Relaxed structures: Li2MgIrO4

One point defect at a time was put into Li2MgIrO4: Li vacancy (site 2 of 2); Mg vacancy. The perfect cell has 32 atoms. Its lattice was held, and the atoms relaxed.

Li2MgIrO4 (P2/m), spin-polarized, relaxed in r2SCAN (VASP):
{"group": "P2/m", "cell": {"a": 5.046, "b": 3.062, "c": 5.079, "beta": 108.82}, "sites": [["Ir", "1g", 0.5, 0, 0.5], ["Li", "1a", 0, 0, 0], ["Li", "1f", 0, 0.5, 0.5], ["Mg", "1e", 0.5, 0.5, 0], ["O", "2m", 0.2661, 0, 0.757], ["O", "2n", 0.2703, 0.5, 0.2701]]}

Li2MgIrO4 (P2/m), spin-polarized, relaxed in PBEsol (VASP) (doubtful):
{"group": "P2/m", "cell": {"a": 5.036, "b": 3.073, "c": 5.065, "beta": 108.91}, "sites": [["Ir", "1g", 0.5, 0, 0.5], ["Li", "1a", 0, 0, 0], ["Li", "1f", 0, 0.5, 0.5], ["Mg", "1e", 0.5, 0.5, 0], ["O", "2m", 0.2651, 0, 0.757], ["O", "2n", 0.2733, 0.5, 0.2746]]}

A neutral Li vacancy (site 2 of 2) in Li2MgIrO4 (P2/m), 32-atom cell, spin-polarized, relaxed in r2SCAN (VASP):
{"group": "C2/m", "cell": {"a": 11.785, "b": 6.123, "c": 8.234, "beta": 90.39}, "sites": [["Ir", "8j", 0.1236, 0.2496, 0.7469], ["Li", "2d", 0, 0.5, 0.5], ["Li", "4i", 0.2487, 0, 0.998], ["Li", "8j", 0.1198, 0.2517, 0.2612], ["Mg", "2a", 0, 0, 0], ["Mg", "2b", 0, 0.5, 0], ["Mg", "4i", 0.2425, 0, 0.498], ["O", "4i", 0.0077, 0.5, 0.7494], ["O", "4i", 0.0113, 0, 0.754], ["O", "4i", 0.2393, 0.5, 0.7514], ["O", "4i", 0.2394, 0, 0.7474], ["O", "8j", 0.1192, 0.2502, 0.9911], ["O", "8j", 0.1337, 0.2603, 0.5079]]}

A neutral Li vacancy (site 2 of 2) in Li2MgIrO4 (P2/m), 32-atom cell, spin-polarized, relaxed in PBEsol (VASP) (doubtful):
{"group": "C2/m", "cell": {"a": 11.746, "b": 6.145, "c": 8.219, "beta": 90.35}, "sites": [["Ir", "8j", 0.1243, 0.2496, 0.7474], ["Li", "2d", 0, 0.5, 0.5], ["Li", "4i", 0.2498, 0, 0], ["Li", "8j", 0.1187, 0.2465, 0.261], ["Mg", "2a", 0, 0, 0], ["Mg", "2b", 0, 0.5, 0], ["Mg", "4i", 0.2426, 0, 0.4977], ["O", "4i", 0.0106, 0.5, 0.7491], ["O", "4i", 0.0132, 0, 0.7515], ["O", "4i", 0.2369, 0, 0.7492], ["O", "4i", 0.2388, 0.5, 0.752], ["O", "8j", 0.1194, 0.2504, 0.9924], ["O", "8j", 0.1336, 0.2613, 0.5075]]}

A neutral Mg vacancy in Li2MgIrO4 (P2/m), 32-atom cell, spin-polarized, relaxed in r2SCAN (VASP):
{"group": "C2/m", "cell": {"a": 11.785, "b": 6.123, "c": 8.234, "beta": 90.39}, "sites": [["Ir", "8j", 0.124, 0.2482, 0.7554], ["Li", "2c", 0, 0, 0.5], ["Li", "2d", 0, 0.5, 0.5], ["Li", "4i", 0.2387, 0, 0.0023], ["Li", "8j", 0.1184, 0.2319, 0.2357], ["Mg", "2b", 0, 0.5, 0], ["Mg", "4i", 0.2491, 0.5, 0.4982], ["O", "4i", 0.0092, 0.5, 0.7518], ["O", "4i", 0.0131, 0, 0.7426], ["O", "4i", 0.2383, 0, 0.7522], ["O", "4i", 0.2407, 0.5, 0.7482], ["O", "8j", 0.1263, 0.2653, 0.9894], ["O", "8j", 0.1305, 0.2496, 0.511]]}

A neutral Mg vacancy in Li2MgIrO4 (P2/m), 32-atom cell, spin-polarized, relaxed in PBEsol (VASP):
{"group": "C2/m", "cell": {"a": 11.746, "b": 6.145, "c": 8.219, "beta": 90.35}, "sites": [["Ir", "8j", 0.1237, 0.2483, 0.7551], ["Li", "2c", 0, 0, 0.5], ["Li", "2d", 0, 0.5, 0.5], ["Li", "4i", 0.2405, 0, 0.0011], ["Li", "8j", 0.1194, 0.2309, 0.233], ["Mg", "2b", 0, 0.5, 0], ["Mg", "4i", 0.2488, 0.5, 0.4978], ["O", "4i", 0.0102, 0.5, 0.7508], ["O", "4i", 0.0145, 0, 0.7449], ["O", "4i", 0.2371, 0, 0.7528], ["O", "4i", 0.239, 0.5, 0.7483], ["O", "8j", 0.1265, 0.2656, 0.9898], ["O", "8j", 0.1301, 0.2491, 0.5107]]}
